Relaxed crystal structures

GaHfSbO6 (P-31c), relaxed in r2SCAN+rVV10:
{"group": "P-31c", "cell": {"a": 5.38, "c": 9.098}, "sites": [["Ga", "2a", 0, 0, 0.25], ["Hf", "2c", "1/3", "2/3", 0.25], ["Sb", "2d", "2/3", "1/3", 0.25], ["O", "12i", 0.0138, 0.3365, 0.6429]]}

GaHfSbO6 (P42nm), relaxed in r2SCAN+rVV10:
{"group": "P4_2nm", "cell": {"a": 4.679, "c": 9.297}, "sites": [["Ga", "2a", 0, 0, 0], ["Sb", "2a", 0, 0, 0.3332], ["Hf", "2a", 0, 0, 0.6682], ["O", "4c", 0.3007, 0.3007, 0.9937], ["O", "4c", 0.2998, 0.2998, 0.3381], ["O", "4c", 0.3121, 0.3121, 0.6672]]}

GaHfSbO6 (P-31c), relaxed in r2SCAN+rVV10:
{"group": "P-31c", "cell": {"a": 5.053, "c": 9.085}, "sites": [["Hf", "2b", 0, 0, 0], ["Ga", "2c", "1/3", "2/3", 0.25], ["Sb", "2d", "2/3", "1/3", 0.25], ["O", "12i", 0.3423, -0.0001, 0.1318]]}

GaHfSbO6 (P321), relaxed in r2SCAN+rVV10:
{"group": "P321", "cell": {"a": 8.637, "c": 4.63}, "sites": [["Ga", "1a", 0, 0, 0], ["Ga", "2d", "1/3", "2/3", 0.5016], ["Hf", "3e", 0.3634, 0, 0], ["Sb", "3f", 0.6949, 0, 0.5], ["O", "6g", 0.1162, 0.8973, 0.7669], ["O", "6g", 0.4218, 0.5355, 0.7307], ["O", "6g", 0.2226, 0.7785, 0.2727]]}

GaHfSbO6 (P21/c), relaxed in r2SCAN+rVV10:
{"group": "P2_1/n", "cell": {"a": 5.554, "b": 5.069, "c": 14.066, "beta": 89.41}, "sites": [["Hf", "4e", 0.1871, 0.2413, 0.0016], ["Ga", "4e", 0.3199, 0.7814, 0.1688], ["Sb", "4e", 0.6501, 0.2745, 0.17], ["O", "4e", 0.3992, 0.4606, 0.0943], ["O", "4e", 0.5918, 0.9582, 0.0915], ["O", "4e", 0.1, 0.918, 0.0783], ["O", "4e", 0.8884, 0.4205, 0.0802], ["O", "4e", 0.1158, 0.6049, 0.2568], ["O", "4e", 0.8842, 0.1074, 0.2551]]}

GaHfSbO6 (Pnc2), relaxed in r2SCAN+rVV10:
{"group": "Pnc2", "cell": {"a": 5.074, "b": 4.668, "c": 16.852}, "sites": [["Ga", "2a", 0, 0, 0.058], ["Hf", "2a", 0, 0, 0.3891], ["Sb", "2a", 0, 0, 0.7209], ["Ga", "2b", 0.5, 0, 0.2758], ["Hf", "2b", 0.5, 0, 0.6082], ["Sb", "2b", 0.5, 0, 0.9459], ["O", "4c", 0.1617, 0.2691, 0.1307], ["O", "4c", 0.1811, 0.2717, 0.4654], ["O", "4c", 0.1733, 0.2666, 0.7946], ["O", "4c", 0.3396, 0.7353, 0.8698], ["O", "4c", 0.3256, 0.7312, 0.2055], ["O", "4c", 0.3195, 0.7194, 0.5342]]}

GaHfSbO6 (P312), relaxed in r2SCAN+rVV10:
{"group": "P312", "cell": {"a": 10.042, "c": 4.59}, "sites": [["Ga", "1a", 0, 0, 0], ["Ga", "3k", 0.5055, 0.4945, 0.5], ["Hf", "1e", "2/3", "1/3", 0], ["Hf", "3j", 0.1756, 0.8244, 0], ["Sb", "1d", "1/3", "2/3", 0.5], ["Sb", "3k", 0.8426, 0.1574, 0.5], ["O", "6l", 0.1638, 0.9983, 0.2341], ["O", "6l", 0.6671, -0.0003, 0.2764], ["O", "6l", 0.1647, 0.5102, 0.2635], ["O", "6l", 0.6743, 0.5105, 0.2646]]}

GaHfSbO6 (P21), relaxed in r2SCAN+rVV10:
{"group": "P2_1", "cell": {"a": 10.015, "b": 8.661, "c": 4.594, "beta": 89.93}, "sites": [["Ga", "2a", 0.8749, 0, -0.0036], ["Ga", "2a", 0.3737, -0.0025, 0.5028], ["Hf", "2a", 0.8582, 0.3531, -0.0033], ["Hf", "2a", 0.3889, 0.312, 0.001], ["Sb", "2a", 0.8881, 0.684, 0.4994], ["Sb", "2a", 0.3604, 0.6472, 0.5046], ["O", "2a", 0.04, 0.0151, 0.2369], ["O", "2a", 0.7932, 0.1617, 0.2336], ["O", "2a", 0.7947, 0.8329, 0.2334], ["O", "2a", 0.71, -0.0071, 0.7672], ["O", "2a", 0.953, 0.1743, 0.755], ["O", "2a", 0.9637, 0.8436, 0.7551], ["O", "2a", 0.5403, -0.0072, 0.2708], ["O", "2a", 0.2853, 0.1625, 0.2731], ["O", "2a", 0.2987, 0.8273, 0.2788], ["O", "2a", 0.2075, 0.0159, 0.7201], ["O", "2a", 0.4695, 0.1498, 0.7304], ["O", "2a", 0.4441, 0.8204, 0.7381]]}

GaHfSbO6 (Pc), relaxed in r2SCAN+rVV10:
{"group": "Pc", "cell": {"a": 5.05, "b": 28.084, "c": 5.576, "beta": 90.08}, "sites": [["Hf", "2a", 0.25, 0.0444, 0.19], ["Hf", "2a", 0.7519, 0.0451, 0.7975], ["Hf", "2a", 0.748, 0.1345, 0.3032], ["Hf", "2a", 0.2627, 0.1346, 0.6874], ["Sb", "2a", 0.217, 0.219, 0.1472], ["Ga", "2a", 0.7304, 0.2191, 0.8153], ["Ga", "2a", 0.7253, 0.2998, 0.3219], ["Sb", "2a", 0.228, 0.2991, 0.6426], ["Sb", "2a", 0.2262, 0.3796, 0.1417], ["Ga", "2a", 0.7268, 0.3796, 0.8217], ["Ga", "2a", 0.7262, 0.4599, 0.3215], ["Sb", "2a", 0.2265, 0.4599, 0.6416], ["O", "2a", 0.5673, 0.0034, 0.0857], ["O", "2a", 0.067, 0.0038, 0.9018], ["O", "2a", 0.4343, 0.0931, 0.4019], ["O", "2a", 0.9364, 0.0942, 0.5883], ["O", "2a", 0.9257, 0.0845, 0.0946], ["O", "2a", 0.4274, 0.0847, 0.8981], ["O", "2a", 0.5333, 0.1798, 0.082], ["O", "2a", 0.037, 0.1794, 0.8979], ["O", "2a", 0.5862, 0.1738, 0.5972], ["O", "2a", 0.0854, 0.174, 0.384], ["O", "2a", 0.3998, 0.2614, 0.3744], ["O", "2a", 0.9029, 0.2624, 0.596], ["O", "2a", 0.8905, 0.256, 0.1013], ["O", "2a", 0.3927, 0.2553, 0.8727], ["O", "2a", 0.5519, 0.3427, 0.0963], ["O", "2a", 0.0548, 0.342, 0.8739], ["O", "2a", 0.5539, 0.3361, 0.5973], ["O", "2a", 0.0564, 0.3367, 0.3741], ["O", "2a", 0.3982, 0.4224, 0.3737], ["O", "2a", 0.9001, 0.4229, 0.5966], ["O", "2a", 0.8999, 0.4165, 0.0968], ["O", "2a", 0.398, 0.417, 0.8734], ["O", "2a", 0.5526, 0.5032, 0.0967], ["O", "2a", 0.0546, 0.5027, 0.8734]]}

GaHfSbO6 (P21/c), relaxed in r2SCAN+rVV10:
{"group": "P2_1/c", "cell": {"a": 5.014, "b": 28.572, "c": 5.394, "beta": 90.29}, "sites": [["Hf", "4e", 0.243, 0.0402, 0.9627], ["Hf", "4e", 0.7521, 0.0415, 0.542], ["Ga", "4e", 0.7565, 0.1287, 0.0666], ["Sb", "4e", 0.2669, 0.1295, 0.4132], ["Sb", "4e", 0.2571, 0.2094, 0.9102], ["Ga", "4e", 0.7582, 0.2101, 0.5767], ["O", "4e", 0.5054, 0.0041, 0.2413], ["O", "4e", 0.0058, 0.0063, 0.2613], ["O", "4e", 0.4292, 0.0938, 0.137], ["O", "4e", 0.9308, 0.0952, 0.3564], ["O", "4e", 0.8956, 0.0774, 0.8642], ["O", "4e", 0.3951, 0.0786, 0.6297], ["O", "4e", 0.5806, 0.1722, 0.8504], ["O", "4e", 0.0817, 0.1712, 0.6422], ["O", "4e", 0.5852, 0.1673, 0.3561], ["O", "4e", 0.0833, 0.1664, 0.1376], ["O", "4e", 0.4294, 0.2531, 0.1384], ["O", "4e", 0.932, 0.2537, 0.3549]]}

GaHfSbO6 (Pna21), no spin, relaxed in r2SCAN+rVV10:
{"group": "Pna2_1", "cell": {"a": 10.817, "b": 4.986, "c": 7.159}, "sites": [["Hf", "4a", 0.4505, 0.0415, 0.25], ["Ga", "4a", 0.3565, 0.5509, 0.5075], ["Sb", "4a", 0.3578, 0.5526, 0.99], ["O", "4a", 0.3009, 0.9018, 0.4283], ["O", "4a", 0.2957, 0.8982, 0.076], ["O", "4a", 0.5289, 0.7582, 0.4485], ["O", "4a", 0.522, 0.7478, 0.049], ["O", "4a", 0.607, 0.2896, 0.2459], ["O", "4a", 0.356, 0.4049, 0.2489]]}

GaHfSbO6 (P212121), relaxed in r2SCAN+rVV10:
{"group": "P2_12_12_1", "cell": {"a": 10.029, "b": 8.646, "c": 4.613}, "sites": [["Ga", "4a", 0.3747, 0.2499, 0.752], ["Hf", "4a", 0.3888, 0.5614, 0.2571], ["Sb", "4a", 0.3605, 0.8995, 0.7498], ["O", "4a", 0.5427, 0.2451, 0.5209], ["O", "4a", 0.2913, 0.4136, 0.5331], ["O", "4a", 0.2959, 0.0819, 0.5131], ["O", "4a", 0.2124, 0.2558, 0.9902], ["O", "4a", 0.472, 0.4007, 0.9876], ["O", "4a", 0.4437, 0.072, 0.9742]]}

HfTi2O6 (P321), no spin, relaxed in r2SCAN+rVV10:
{"group": "P321", "cell": {"a": 8.552, "c": 4.62}, "sites": [["Ti", "1a", 0, 0, 0], ["Ti", "2d", "1/3", "2/3", 0.5001], ["Hf", "3e", 0.366, 0, 0], ["Ti", "3f", 0.7002, 0, 0.5], ["O", "6g", 0.1135, 0.8946, 0.7669], ["O", "6g", 0.4222, 0.5378, 0.7255], ["O", "6g", 0.2197, 0.7767, 0.2712]]}

HfTi2O6 (Pbcn), no spin, relaxed in r2SCAN+rVV10:
{"group": "Pbcn", "cell": {"a": 14.202, "b": 5.288, "c": 4.972}, "sites": [["Hf", "4c", 0, 0.2331, 0.25], ["Ti", "8d", 0.1684, 0.3142, 0.6828], ["O", "8d", 0.0806, 0.083, 0.5653], ["O", "8d", 0.0857, 0.4295, 0.9697], ["O", "8d", 0.2385, 0.3743, 0.3508]]}

GaHfSbO6 (P21/c), no spin, relaxed in r2SCAN+rVV10:
{"group": "P2_1/n", "cell": {"a": 5.554, "b": 5.068, "c": 14.067, "beta": 89.42}, "sites": [["Hf", "4e", 0.1871, 0.2588, 0.0016], ["Ga", "4e", 0.3199, 0.7186, 0.1688], ["Sb", "4e", 0.6501, 0.2255, 0.17], ["O", "4e", 0.1, 0.5819, 0.0783], ["O", "4e", 0.8884, 0.0794, 0.0802], ["O", "4e", 0.3992, 1.0394, 0.0943], ["O", "4e", 0.5917, 0.5418, 0.0915], ["O", "4e", 0.3843, 0.3951, 0.2432], ["O", "4e", 0.6158, 0.8925, 0.2449]]}

GaHfSbO6 (P21212), relaxed in r2SCAN+rVV10:
{"group": "P2_12_12", "cell": {"a": 5.067, "b": 14.069, "c": 5.558}, "sites": [["Hf", "2a", 0, 0, 0.9351], ["Hf", "2b", 0, 0.5, 0.4392], ["Ga", "4c", 0.5338, 0.1674, 0.0662], ["Sb", "4c", 0.0216, 0.1709, 0.3969], ["O", "4c", 0.2096, 0.0946, 0.1449], ["O", "4c", 0.7079, 0.0913, 0.3364], ["O", "4c", 0.6731, 0.0769, 0.8445], ["O", "4c", 0.1669, 0.0813, 0.6328], ["O", "4c", 0.3544, 0.2561, 0.8673], ["O", "4c", 0.8559, 0.2554, 0.6341]]}

GaHfSbO6 (Pca21), relaxed in r2SCAN+rVV10:
{"group": "Pca2_1", "cell": {"a": 5.353, "b": 4.798, "c": 15.117}, "sites": [["Ga", "4a", 0.2205, 0.2428, 0], ["Hf", "4a", 0.1568, 0.7158, 0.1418], ["Sb", "4a", 0.0514, 0.7566, 0.835], ["O", "4a", 0.0397, 0.9276, 0.9522], ["O", "4a", 0.0497, 0.5701, 0.7216], ["O", "4a", 0.0566, 0.5518, 0.5525], ["O", "4a", 0.1481, 0.9308, 0.2831], ["O", "4a", 0.1802, 0.0829, 0.6132], ["O", "4a", 0.2479, 0.4323, 0.8835]]}
